Relaxed structures from a DFT study of these cases:
- an O vacancy with added SH near the interface of amorphous Al2O3 on amorphous InGaZnO4
- an O vacancy near the interface of amorphous Al2O3 on amorphous InGaZnO4

They can include metastable forms and reference structures, such as a clean host or a free molecule. Learned potentials proposed many of the starting structures, and made any amorphous part.

A periodic cell (Al52Ga20HIn20O157SZn20, charge +3), relaxed in r2SCAN:
271
Lattice="11 0 0 0 11 0 0 0 25.6374" pbc="T T T"
O 7.557 9.472 0.239
O 0.276 9.918 0.236
Ga 8.31 3.734 0.293
In 2.585 3.953 0.486
O 5.67 7.175 0.628
Zn 6.993 0.259 0.748
Zn 3.568 0.545 0.694
Ga 5.703 5.299 1.049
In 9.402 9.101 1.025
O 8.958 5.325 1.06
In 3.57 7.495 1.111
O 5.861 3.256 1.165
In 10.933 6.149 1.154
O 1.397 7.723 1.171
O 3.849 5.361 1.389
O 9.112 2.671 1.613
Zn 0.013 2.927 1.645
O 0.42 0.988 1.741
O 3.12 2.207 1.681
O 3.278 9.9 1.711
Zn 1.411 9.651 1.846
O 0.917 4.528 2.195
O 5.77 0.321 2.414
O 8.688 10.677 2.385
O 9.587 7.566 2.527
Ga 5.697 2.163 2.555
O 6.38 5.624 2.847
Zn 8.405 5.844 2.882
Ga 10.263 0.379 3.003
O 4.261 7.747 3.118
Ga 2.808 2.087 3.46
Zn 8.796 2.969 3.474
O 0.273 9.775 3.46
In 4.194 9.949 3.565
O 7.086 2.205 3.798
O 0.977 6.768 3.796
O 4.547 2.783 3.899
Zn 4.894 4.799 3.872
Ga 1.285 4.928 3.989
Ga 10.636 8.023 3.977
In 7.282 10.986 4.085
O 9.33 4.631 4.237
O 1.565 3.066 4.323
Zn 2.809 7.184 4.269
In 6 7.398 4.287
O 10.025 1.525 4.428
O 2.883 0.523 4.453
O 3.15 5.256 4.609
O 5.92 9.476 4.585
O 7.888 7.003 5.003
Zn 1.425 10.22 4.975
O 2.853 8.934 5.096
Ga 5.786 2.583 5.422
O 8.665 10.082 5.394
O 6.136 4.408 5.48
Zn 0.114 2.951 5.606
O 10.606 8.213 5.793
O 6.654 1.06 5.939
In 8.238 5.095 5.914
O 0.814 4.919 5.965
O 5.004 6.94 6.129
In 9.648 0.588 6.355
In 2.775 4.154 6.435
Zn 2.866 1.01 6.538
O 4.222 2.488 6.582
In 8.596 8.307 6.568
Zn 0.233 6.577 6.7
O 0.649 10.809 6.652
In 3.807 8.414 6.877
O 9.755 2.64 7.011
O 1.565 2.472 7.075
Zn 5.626 5.469 7.287
O 4.104 10.563 7.27
O 9.347 6.374 7.373
O 1.701 7.755 7.54
In 6.292 10.928 7.588
O 7.389 4.468 7.75
Ga 0.707 9.328 7.739
O 6.99 8.957 7.776
O 8.383 0.495 8.082
O 4.017 4.591 8.116
In 8.046 2.604 8.435
Ga 4.385 2.724 8.517
In 0.236 3 8.641
O 10.028 9.128 8.568
O 6.056 1.893 8.65
Zn 8.502 5.535 8.981
O 4.086 8.47 8.982
O 5.888 6.215 9.212
O 1.85 9.865 9.219
Ga 3.771 10.403 9.152
O 3.295 1.307 9.311
Zn 2.225 7.78 9.509
In 6.17 8.251 9.535
O 9.416 3.794 9.581
O 10.728 1.283 9.833
O 1.775 3.829 9.787
O 5.572 10.432 9.888
In 9.221 10.827 9.857
Ga 9.922 7.936 10.04
Zn 1.451 0.494 10.084
Ga 4.595 5.269 10.107
O 8.267 7.123 10.125
O 0.447 6.99 10.166
O 4.557 3.415 10.383
Zn 6.049 1.338 10.547
O 3.117 6.404 10.633
O 7.997 1.399 10.682
Ga 2.874 2.8 10.976
In 1.254 5.386 11.18
O 9.753 9.364 11.264
In 9.541 2.509 11.459
O 2.073 1.289 11.688
Zn 7.229 6.59 11.752
O 3.329 9.228 11.817
O 0.086 3.697 11.869
O 5.302 5.851 11.899
Ga 4.175 7.449 11.905
O 5.899 8.375 11.926
O 5.028 1.126 12.173
O 8.061 4.798 12.174
Zn 5.021 10.205 12.174
H 8.997 5.019 12.307
O 2.696 3.984 12.488
O 10.173 1.009 12.894
Ga 9.793 8.858 13.049
Ga 1.01 1.018 13.137
O 8.251 7.736 13.172
Al 1.028 3.819 13.348
O 0.548 8.166 13.336
Zn 4.132 5.024 13.367
O 0.849 5.538 13.402
Ga 2.298 8.99 13.355
O 3.32 7.187 13.494
O 5.725 3.714 13.635
Ga 5.268 1.998 13.667
Al 7.381 4.268 13.759
Ga 6.674 8.434 13.823
O 8.396 2.797 14.014
O 6.217 10.197 14.012
O 1.544 10.575 14.025
O 1.282 2.405 14.288
S 9.698 3.897 14.507
Al 0.691 6.821 14.519
O 9.532 9.813 14.583
In 9.417 0.897 14.896
O 7.314 5.547 14.961
O 3.161 9.116 15.091
O 4.151 5.612 15.347
O 5.739 7.596 15.255
O 5.256 1.443 15.387
O 10.216 7.064 15.44
Al 3.664 7.42 15.351
Al 6.16 10.894 15.641
O 1.971 6.67 15.688
Al 2.029 10.302 15.784
O 3.098 3.365 15.868
Al 8.652 6.352 15.945
Al 5.794 5.708 15.953
Al 9.917 8.793 15.996
Al 1.428 2.447 16.122
O 7.801 0.299 16.168
Al 2.448 5 16.189
O 2.28 0.924 16.346
O 8.26 8.121 16.32
O 10.597 1.813 16.395
O 0.73 4.185 16.358
O 0.491 9.529 16.419
Al 4.583 2.74 16.539
Al 9.913 3.498 16.803
O 5.799 4.037 16.753
O 5.563 9.709 16.791
Al 6.605 8.203 16.956
O 8.912 5.056 17.135
O 8.144 2.702 17.242
O 3.978 7.584 17.302
O 6.661 6.37 17.391
Al 7.338 4.198 17.637
O 2.745 10.047 17.669
Al 7.924 1.059 17.799
O 2.619 5.168 17.933
Al 4.238 9.233 17.874
O 4.304 1.869 17.997
O 1.551 2.485 18.131
Al 2.637 0.962 18.212
Al 0.985 9.482 18.159
Al 2.803 6.827 18.429
O 10.302 3.403 18.589
Al 1.184 4.254 18.621
O 1.407 7.846 18.603
O 10.229 9.001 18.65
O 6.505 0.465 18.657
O 9.377 0.708 18.738
O 6.84 8.48 18.716
Al 10.928 1.715 18.798
O 0.919 0.131 18.875
O 0.105 5.657 18.871
Al 7.242 6.745 19.161
O 7.508 4.643 19.334
Al 9.469 4.965 19.313
Al 10.718 7.34 19.321
O 8.965 6.744 19.378
Al 5.13 1.417 19.536
O 4.603 9.258 19.643
Al 9.504 10.22 19.707
Al 6.42 9.906 19.836
O 3.368 0.753 19.927
O 3.508 6.702 20.031
O 5.988 6.323 20.338
O 1.885 4.217 20.361
O 0.481 1.843 20.534
O 6.005 2.731 20.474
O 8.019 10.163 20.56
Al 1.016 0.121 20.783
Al 6.173 4.556 20.797
Al 4.905 7.691 20.81
O 2.06 9.661 20.847
O 5.609 0.272 20.919
O 9.812 4.639 21.017
O 0.134 7.377 21.042
Al 3.772 10.319 21.023
Al 2.977 5.418 21.107
O 10.467 10.328 21.131
Al 1.338 2.973 21.509
O 6.272 8.707 21.473
O 4.411 4.511 21.645
Al 6.625 1.601 21.842
Al 1.673 8.114 21.803
Al 0.108 5.718 21.892
O 3.671 8.319 22.02
O 1.895 6.262 22.216
Al 7.623 9.584 22.184
O 8.275 2.306 22.267
O 7.201 4.822 22.305
Al 8.864 4.14 22.43
O 2.724 2.405 22.507
O 1.049 0.382 22.586
O 0.532 3.975 22.68
O 3.902 10.905 22.805
Al 4.168 3.317 22.929
Al 10.631 10.198 22.917
O 9.09 9.047 23.038
O 7.034 0.08 23.058
O 5.625 2.335 23.153
O 9.827 5.889 23.16
Al 2.507 0.822 23.341
O 0.782 8.798 23.299
O 5.04 6.458 23.529
Al 6.583 5.755 23.689
Al 4.165 7.93 23.656
Al 9.3 7.423 23.792
Al 5.385 10.839 23.79
Al 8.705 1.674 23.884
O 10.024 0.522 24.21
O 9.338 3.504 24.209
O 7.592 7.146 24.206
O 5.384 9.126 24.266
Al 0.112 3.956 24.352
O 4.077 3.469 24.694
O 2.858 8.059 24.81
O 2.17 0.541 25.005
Al 5.736 2.641 25.03
Al 1.064 8.381 25.035
O 6.694 4.599 25.073
O 7.523 1.951 25.208
O 1.017 5.173 25.23
Al 6.568 8.21 25.204
O 5.23 0.807 25.29
O 10.28 7.656 25.261
O 0.626 2.603 25.366
Al 0.459 0.762 25.504

A periodic cell (Al52Ga20HIn20O157SZn20, net moment 1 μB), relaxed in r2SCAN:
271
Lattice="11 0 0 0 11 0 0 0 25.6374" pbc="T T T"
O 7.598 9.492 0.219
O 0.301 9.931 0.237
Ga 8.306 3.757 0.329
In 2.582 3.96 0.497
O 5.715 7.182 0.634
Zn 6.998 0.264 0.743
Zn 3.585 0.547 0.702
Ga 5.706 5.3 1.082
O 8.978 5.341 1.081
In 3.593 7.522 1.086
O 1.412 7.732 1.131
In 9.433 9.109 1.064
O 5.876 3.238 1.179
In 10.962 6.158 1.17
O 3.852 5.393 1.316
O 3.117 2.218 1.639
O 9.099 2.671 1.615
O 3.356 9.817 1.596
Zn 0.002 2.907 1.669
O 0.414 0.981 1.754
Zn 1.48 9.656 1.846
O 0.95 4.496 2.158
O 5.811 0.308 2.356
O 8.772 10.634 2.448
O 9.651 7.551 2.523
Ga 5.779 2.137 2.587
O 6.403 5.561 2.859
Zn 8.452 5.825 2.946
Ga 10.35 0.325 3.095
O 4.318 7.703 3.086
Ga 2.839 2.05 3.433
Zn 8.845 2.882 3.518
O 0.379 9.739 3.469
In 4.281 9.897 3.493
O 1.059 6.726 3.695
O 7.144 2.115 3.83
O 4.583 2.717 3.903
Zn 4.975 4.733 3.973
Ga 1.327 4.882 3.967
Ga 10.739 7.985 3.964
O 2.923 0.395 4.169
O 9.369 4.563 4.239
In 7.38 10.963 4.17
O 1.576 3.011 4.293
Zn 2.883 7.128 4.268
In 6.056 7.35 4.286
O 10.062 1.467 4.502
O 6.034 9.418 4.471
O 3.188 5.192 4.583
O 7.949 6.914 4.983
Zn 1.587 10.216 4.987
O 2.955 8.867 5.082
Ga 5.697 2.469 5.52
O 6.158 4.275 5.531
O 8.754 10.102 5.514
Zn 0.088 2.932 5.599
O 10.664 8.149 5.759
O 0.826 4.907 5.891
In 8.285 5.001 5.945
O 6.597 0.964 5.984
O 5.034 6.832 6.09
In 2.764 4.102 6.425
In 9.746 0.543 6.589
O 4.12 2.405 6.611
In 8.664 8.268 6.593
Zn 0.275 6.541 6.717
O 0.829 10.783 6.677
In 3.883 8.327 6.889
Zn 2.719 0.944 7.002
O 9.671 2.655 7.014
O 1.47 2.525 7.094
Zn 5.646 5.403 7.322
O 4.148 10.431 7.272
O 9.393 6.308 7.362
O 1.764 7.688 7.524
O 6.957 8.836 7.727
In 6.343 10.862 7.689
O 7.402 4.449 7.784
Ga 0.771 9.274 7.763
O 3.992 4.544 8.13
O 8.385 0.439 8.26
O 10.048 9.045 8.42
In 8.011 2.581 8.511
Ga 4.311 2.698 8.6
O 5.986 1.912 8.693
In 0.171 3.023 8.671
Zn 8.513 5.546 8.98
O 4.144 8.351 9.027
O 3.231 1.164 9.07
O 5.868 6.135 9.22
Ga 3.817 10.258 9.156
O 1.892 9.766 9.261
O 10.873 1.1 9.41
Zn 2.216 7.716 9.51
O 9.447 3.88 9.62
In 6.251 8.173 9.574
O 1.712 3.849 9.816
Ga 9.873 7.987 9.941
O 5.604 10.403 9.868
Zn 1.555 0.513 10.026
Ga 4.521 5.264 10.109
O 0.379 6.993 10.118
O 8.233 7.124 10.135
In 9.296 0.092 10.23
O 4.357 3.412 10.478
Zn 6.022 1.316 10.592
O 7.952 1.683 10.595
O 3.035 6.367 10.668
In 1.059 5.356 11.133
Ga 2.682 2.986 11.213
O 9.805 9.332 11.25
O 2.055 1.337 11.668
In 9.186 3.002 11.65
Zn 7.318 6.347 11.794
O 3.271 9.227 11.798
O 5.273 5.876 11.868
Ga 4.141 7.462 11.88
O 0.13 3.524 11.98
O 5.843 8.419 11.954
O 4.918 1.14 12.151
Zn 4.939 10.237 12.214
O 8.049 4.652 12.285
O 10.019 0.974 12.476
O 2.447 4.266 12.64
Ga 0.82 1.077 13.005
H 10.078 5.627 12.984
Ga 9.839 8.754 13.017
O 0.035 5.715 13.127
O 8.267 7.685 13.134
Zn 4.133 5.036 13.324
Ga 2.225 8.983 13.328
O 7.416 2.139 13.415
O 3.289 7.21 13.487
O 0.553 8.104 13.52
Ga 5.586 2.013 13.572
Al 0.791 3.94 13.605
Ga 6.687 8.432 13.724
Al 7.405 4.051 13.818
O 5.59 3.842 13.866
O 1.427 10.614 13.907
O 6.278 10.202 13.993
O 1.14 2.344 14.282
In 8.903 0.926 14.365
O 9.481 9.864 14.454
S 9.474 3.409 14.65
Al 0.644 6.626 14.701
O 7.395 5.514 14.953
O 3.201 9.256 15.009
O 1.042 4.822 15.155
O 5.753 7.612 15.21
O 5.211 1.437 15.325
O 4.149 5.703 15.345
Al 3.692 7.544 15.308
O 10.167 7.074 15.565
Al 1.954 10.351 15.641
Al 6.095 10.918 15.597
Al 5.83 5.687 15.821
O 2.038 6.935 15.763
O 3.037 3.386 15.903
Al 9.881 8.868 15.89
Al 2.57 5.126 16.026
O 7.75 0.33 16.121
Al 1.472 2.381 16.056
Al 8.575 6.395 16.052
O 2.318 0.903 16.325
O 8.226 8.218 16.31
Al 4.571 2.724 16.435
O 0.451 9.602 16.377
O 10.767 1.96 16.685
O 5.739 4.073 16.746
O 5.535 9.739 16.768
Al 9.609 3.307 16.9
Al 6.555 8.229 16.903
O 8.881 5.002 17.162
O 6.729 6.366 17.316
O 4.038 7.626 17.312
O 7.979 2.686 17.417
Al 7.23 4.26 17.67
O 2.743 10.072 17.695
Al 7.885 0.985 17.773
O 2.46 5.213 17.801
O 4.351 1.87 17.942
Al 4.233 9.276 17.871
O 1.652 2.611 18.106
Al 0.982 9.537 18.1
Al 2.673 0.996 18.178
Al 2.759 6.863 18.322
Al 10.969 1.757 18.617
O 10.31 3.478 18.589
O 1.396 7.904 18.584
O 6.488 0.416 18.663
O 9.366 0.731 18.698
Al 1.22 4.279 18.74
O 6.775 8.474 18.689
O 10.25 9.062 18.674
O 0.94 0.191 18.831
O 0.132 5.697 18.91
Al 7.229 6.767 19.14
Al 9.473 5.014 19.271
O 8.966 6.791 19.304
Al 10.728 7.402 19.304
O 7.47 4.724 19.352
Al 5.151 1.451 19.5
O 4.582 9.303 19.652
Al 9.51 10.279 19.697
Al 6.409 9.911 19.829
O 3.381 0.829 19.905
O 3.479 6.702 19.946
O 5.965 6.366 20.329
O 0.504 1.911 20.444
O 1.922 4.239 20.405
O 6.014 2.767 20.457
O 8.019 10.151 20.537
Al 1.009 0.195 20.738
Al 6.167 4.601 20.806
Al 4.868 7.731 20.752
O 5.601 0.314 20.91
O 2.071 9.736 20.863
O 9.785 4.702 20.993
O 0.122 7.437 21.036
Al 3.777 10.411 20.99
Al 2.987 5.477 21.108
O 10.463 10.408 21.123
Al 1.331 2.972 21.52
O 6.247 8.737 21.456
O 4.415 4.555 21.645
Al 6.624 1.632 21.839
Al 1.67 8.167 21.797
Al 0.088 5.763 21.871
O 3.647 8.266 22.002
O 1.866 6.29 22.198
Al 7.615 9.598 22.168
O 8.282 2.33 22.265
O 7.202 4.853 22.309
Al 8.874 4.18 22.426
O 1.042 0.485 22.549
O 2.737 2.444 22.515
O 0.483 3.978 22.662
O 3.894 10.916 22.787
Al 4.179 3.361 22.936
Al 10.635 10.259 22.904
O 7.015 0.089 23.028
O 9.092 9.074 23.011
O 5.638 2.383 23.139
O 9.813 5.929 23.137
Al 2.509 0.852 23.337
O 0.791 8.869 23.287
O 5.039 6.44 23.554
Al 4.171 7.916 23.638
Al 6.591 5.765 23.716
Al 9.301 7.461 23.789
Al 5.38 10.833 23.775
Al 8.725 1.722 23.892
O 10.027 0.543 24.198
O 9.331 3.537 24.209
O 7.594 7.171 24.192
O 5.393 9.12 24.248
Al 0.112 3.953 24.354
O 4.087 3.484 24.695
O 2.854 8.057 24.764
O 2.174 0.551 24.993
Al 5.737 2.644 25.039
Al 1.07 8.406 25.026
O 6.708 4.607 25.09
O 5.222 0.817 25.249
O 7.526 1.953 25.196
O 1.014 5.177 25.208
O 10.29 7.68 25.242
Al 6.587 8.231 25.214
O 0.606 2.596 25.361
Al 0.469 0.765 25.528

A periodic cell (Al52Ga20HIn20O157SZn20, net moment 1 μB), relaxed in r2SCAN:
271
Lattice="11 0 0 0 11 0 0 0 25.6374" pbc="T T T"
O 7.585 9.481 0.227
O 0.3 9.921 0.218
Ga 8.3 3.755 0.312
In 2.575 3.966 0.482
O 5.699 7.172 0.622
Zn 6.995 0.263 0.73
Zn 3.579 0.562 0.714
Ga 5.699 5.297 1.069
O 8.957 5.344 1.073
In 3.585 7.52 1.092
O 1.402 7.727 1.141
In 9.429 9.107 1.054
O 5.868 3.247 1.165
In 10.944 6.156 1.185
O 3.845 5.389 1.319
O 3.104 2.238 1.642
O 9.107 2.68 1.6
O 3.35 9.825 1.599
O 0.415 0.981 1.732
Zn 0.012 2.912 1.652
Zn 1.472 9.662 1.835
O 0.937 4.507 2.177
O 5.816 0.322 2.36
O 8.767 10.649 2.417
O 9.645 7.563 2.537
Ga 5.786 2.156 2.578
O 6.4 5.576 2.848
Zn 8.442 5.84 2.937
Ga 10.342 0.337 3.066
O 4.303 7.713 3.089
Ga 2.842 2.079 3.436
Zn 8.856 2.922 3.497
O 0.377 9.76 3.47
In 4.272 9.912 3.492
O 1.05 6.755 3.725
O 7.159 2.146 3.811
O 4.589 2.745 3.888
Zn 4.971 4.755 3.962
Ga 1.335 4.911 3.976
Ga 10.728 8.015 3.979
In 7.358 10.971 4.12
O 2.924 0.42 4.162
O 9.379 4.596 4.235
O 1.599 3.046 4.322
Zn 2.874 7.161 4.285
In 6.048 7.357 4.277
O 10.086 1.507 4.458
O 6.024 9.421 4.464
O 3.196 5.229 4.593
O 7.944 6.938 4.985
Zn 1.587 10.258 4.987
O 2.953 8.903 5.092
O 8.754 10.115 5.45
Ga 5.713 2.5 5.491
O 6.174 4.304 5.514
Zn 0.114 2.989 5.62
O 10.66 8.197 5.783
O 6.545 0.948 5.913
O 0.843 4.948 5.911
In 8.299 5.029 5.944
O 5.052 6.887 6.108
In 2.781 4.147 6.444
In 9.748 0.602 6.463
O 4.14 2.435 6.6
In 8.643 8.3 6.57
Zn 0.277 6.579 6.73
O 0.81 10.823 6.675
In 3.886 8.379 6.895
Zn 2.724 0.995 7.031
O 9.702 2.7 6.994
O 1.489 2.557 7.115
Zn 5.673 5.465 7.327
O 4.128 10.497 7.29
O 9.393 6.366 7.373
O 1.762 7.737 7.535
In 6.33 10.898 7.65
O 7.412 4.488 7.776
O 6.996 8.891 7.766
Ga 0.767 9.318 7.765
O 8.389 0.499 8.114
O 4.047 4.593 8.098
In 8.064 2.625 8.503
Ga 4.401 2.748 8.541
O 10.06 9.143 8.518
O 6.056 1.917 8.647
In 0.215 3.072 8.719
Zn 8.521 5.575 8.989
O 4.174 8.412 9.019
O 3.272 1.249 9.142
O 1.916 9.817 9.249
Ga 3.841 10.322 9.182
O 5.926 6.181 9.251
O 10.863 1.182 9.525
Zn 2.273 7.772 9.509
O 9.447 3.893 9.603
In 6.277 8.219 9.614
O 1.835 3.892 9.763
O 5.632 10.452 9.874
Ga 9.917 7.994 10.001
In 9.267 10.984 9.963
Zn 1.53 0.503 10.062
O 0.452 7.051 10.143
Ga 4.625 5.283 10.168
O 8.285 7.126 10.181
O 4.528 3.412 10.401
Zn 6.095 1.373 10.576
O 8.047 1.607 10.601
O 3.13 6.418 10.659
Ga 2.839 2.892 11.047
In 1.223 5.434 11.138
O 9.746 9.402 11.252
O 2.098 1.326 11.673
In 9.255 2.962 11.67
O 0.178 3.651 11.797
Zn 7.388 6.29 11.82
O 3.32 9.284 11.807
O 5.304 5.886 11.938
Ga 4.177 7.478 11.928
O 5.862 8.438 11.948
O 5.12 1.164 12.208
O 7.863 4.471 12.187
Zn 5.01 10.268 12.203
O 2.688 4.078 12.499
O 10.089 1.192 12.796
Ga 9.749 8.843 13.01
Ga 0.916 1.129 13.071
O 8.244 7.673 13.161
Al 1.029 3.91 13.309
O 0.842 5.637 13.333
Ga 2.271 9.066 13.326
Zn 4.193 4.947 13.368
O 0.522 8.238 13.355
O 3.286 7.281 13.508
Ga 5.757 1.928 13.703
Al 7.392 4.033 13.834
Ga 6.646 8.403 13.755
O 7.61 2.185 13.854
O 5.613 3.754 13.9
O 1.476 10.664 13.965
H 9.633 5.33 14.053
O 6.237 10.165 14.055
O 1.251 2.496 14.256
S 9.728 4.049 14.419
Al 0.678 6.876 14.504
O 9.459 9.867 14.496
In 9.165 0.981 14.724
O 7.347 5.477 14.978
O 3.059 9.158 15.115
O 5.725 7.574 15.235
Al 3.615 7.451 15.337
O 5.234 1.375 15.417
O 4.097 5.649 15.376
O 10.172 7.116 15.413
O 1.922 6.673 15.7
Al 1.907 10.36 15.719
Al 6.146 10.872 15.672
O 3.041 3.365 15.905
Al 5.779 5.656 15.877
Al 9.833 8.863 15.91
Al 8.607 6.386 15.968
Al 1.354 2.48 16.078
O 7.798 0.223 16.225
O 10.472 1.921 16.186
Al 2.473 5.019 16.204
O 8.217 8.149 16.324
O 2.156 0.945 16.355
O 0.398 9.579 16.41
Al 4.558 2.698 16.465
O 0.728 4.2 16.524
Al 9.88 3.536 16.787
O 5.736 4.03 16.779
O 5.512 9.695 16.803
Al 6.539 8.185 16.927
O 8.899 5.077 17.149
O 8.092 2.725 17.214
O 3.927 7.622 17.297
O 6.642 6.351 17.36
Al 7.288 4.223 17.614
O 2.68 10.09 17.694
Al 7.909 1.077 17.78
Al 4.17 9.267 17.859
O 4.249 1.861 17.973
O 2.623 5.197 17.951
Al 0.923 9.509 18.143
Al 2.582 0.979 18.202
O 1.479 2.464 18.181
Al 2.762 6.859 18.414
Al 1.145 4.274 18.527
O 10.231 3.402 18.593
O 1.36 7.87 18.583
O 6.483 0.485 18.651
O 6.793 8.467 18.699
O 10.195 9.021 18.689
O 9.349 0.756 18.758
O 0.85 0.135 18.922
Al 10.894 1.753 18.888
O 0.073 5.67 18.875
Al 7.207 6.744 19.137
O 7.473 4.653 19.324
Al 9.437 4.971 19.297
Al 10.682 7.356 19.316
O 8.929 6.751 19.381
Al 5.094 1.431 19.506
O 4.57 9.28 19.63
Al 9.492 10.26 19.715
Al 6.395 9.917 19.799
O 3.321 0.777 19.936
O 3.47 6.738 20.019
O 1.851 4.232 20.334
O 5.951 6.328 20.32
O 5.978 2.737 20.461
O 7.991 10.171 20.539
O 0.441 1.85 20.604
Al 0.997 0.122 20.807
Al 6.148 4.564 20.778
Al 4.88 7.71 20.783
O 5.573 0.281 20.897
O 2.043 9.664 20.86
O 9.785 4.643 21.008
O 0.115 7.385 21.035
Al 3.754 10.343 21.011
Al 2.95 5.428 21.067
O 10.431 10.358 21.159
Al 1.336 3.006 21.502
O 6.251 8.71 21.452
O 4.381 4.519 21.618
Al 6.599 1.603 21.828
Al 1.659 8.114 21.802
Al 0.089 5.724 21.874
O 3.665 8.318 22.016
O 1.879 6.265 22.196
Al 7.601 9.586 22.162
O 8.256 2.308 22.258
O 7.178 4.83 22.291
Al 8.84 4.149 22.42
O 2.712 2.417 22.504
O 1.05 0.359 22.611
O 0.523 3.997 22.676
O 3.89 10.911 22.8
Al 4.158 3.336 22.919
Al 10.612 10.2 22.936
O 6.999 0.076 23.027
O 9.063 9.051 23.03
O 5.618 2.36 23.134
O 9.809 5.904 23.142
Al 2.504 0.836 23.348
O 0.753 8.784 23.293
O 5.028 6.441 23.518
Al 4.167 7.919 23.644
Al 6.574 5.755 23.692
Al 9.294 7.434 23.793
Al 5.37 10.828 23.785
Al 8.708 1.7 23.882
O 10.007 0.525 24.206
O 9.322 3.521 24.191
O 7.584 7.147 24.192
Al 0.096 3.966 24.349
O 5.389 9.115 24.26
O 4.073 3.48 24.679
O 2.849 8.045 24.772
O 2.178 0.571 25.012
Al 5.729 2.646 25.025
Al 1.061 8.374 25.031
O 6.694 4.596 25.067
O 7.516 1.951 25.192
O 0.996 5.182 25.223
Al 6.586 8.218 25.21
O 5.219 0.816 25.259
O 0.594 2.601 25.347
O 10.269 7.663 25.26
Al 0.462 0.764 25.51
